Relaxed crystal structures

InZr4N3 (P63/mmc), relaxed in PBEsol:
{"group": "P6_3/mmc", "cell": {"a": 3.235, "c": 25.364}, "sites": [["In", "2c", "1/3", "2/3", 0.25], ["Zr", "4e", 0, 0, 0.1525], ["Zr", "4f", "1/3", "2/3", 0.0531], ["N", "2a", 0, 0, 0], ["N", "4f", "1/3", "2/3", 0.6035]]}

AlZr4N3 (P63/mmc), no spin, relaxed in r2SCAN:
{"group": "P6_3/mmc", "cell": {"a": 3.238, "c": 25.041}, "sites": [["Al", "2c", "1/3", "2/3", 0.25], ["Zr", "4e", 0, 0, 0.1572], ["Zr", "4f", "1/3", "2/3", 0.0546], ["N", "2a", 0, 0, 0], ["N", "4f", "1/3", "2/3", 0.6053]]}

Al4Zr16CN12 (P63mc), no spin, relaxed in r2SCAN:
{"group": "P6_3mc", "cell": {"a": 6.495, "c": 25.135}, "sites": [["N", "2a", 0, 0, 0], ["N", "6c", 0.5009, 0.4991, -0.0002], ["Zr", "2b", "1/3", "2/3", 0.5552], ["Zr", "6c", 0.1654, 0.8346, 0.0541], ["N", "2b", "1/3", "2/3", 0.0992], ["N", "6c", 0.8333, 0.1667, 0.1046], ["Zr", "2a", 0, 0, 0.1572], ["Zr", "6c", 0.4964, 0.5036, 0.157], ["Al", "2b", "1/3", "2/3", 0.7519], ["Al", "6c", 0.1736, 0.8264, 0.25], ["Zr", "2a", 0, 0, 0.3408], ["Zr", "6c", 0.5008, 0.4992, 0.3452], ["N", "2b", "1/3", "2/3", 0.3957], ["N", "6c", 0.835, 0.165, 0.3948], ["Zr", "2b", "1/3", "2/3", 0.9458], ["Zr", "6c", 0.1662, 0.8338, 0.4456], ["C", "2b", "1/3", "2/3", 0.2087]]}

In4Zr16CN12 (P63mc), no spin, relaxed in r2SCAN:
{"group": "P6_3mc", "cell": {"a": 6.544, "c": 25.741}, "sites": [["N", "2a", 0, 0, 0], ["N", "6c", 0.5009, 0.4991, -0.0001], ["Zr", "2b", "1/3", "2/3", 0.5543], ["Zr", "6c", 0.1653, 0.8347, 0.0528], ["N", "2b", "1/3", "2/3", 0.0954], ["N", "6c", 0.8335, 0.1665, 0.1018], ["Zr", "2a", 0, 0, 0.1514], ["Zr", "6c", 0.4963, 0.5037, 0.1533], ["In", "2b", "1/3", "2/3", 0.7524], ["In", "6c", 0.164, 0.836, 0.2518], ["Zr", "2a", 0, 0, 0.348], ["Zr", "6c", 0.5006, 0.4994, 0.3494], ["N", "2b", "1/3", "2/3", 0.3983], ["N", "6c", 0.8342, 0.1658, 0.3981], ["Zr", "2b", "1/3", "2/3", 0.9474], ["Zr", "6c", 0.1667, 0.8333, 0.4472], ["C", "2b", "1/3", "2/3", 0.1983]]}
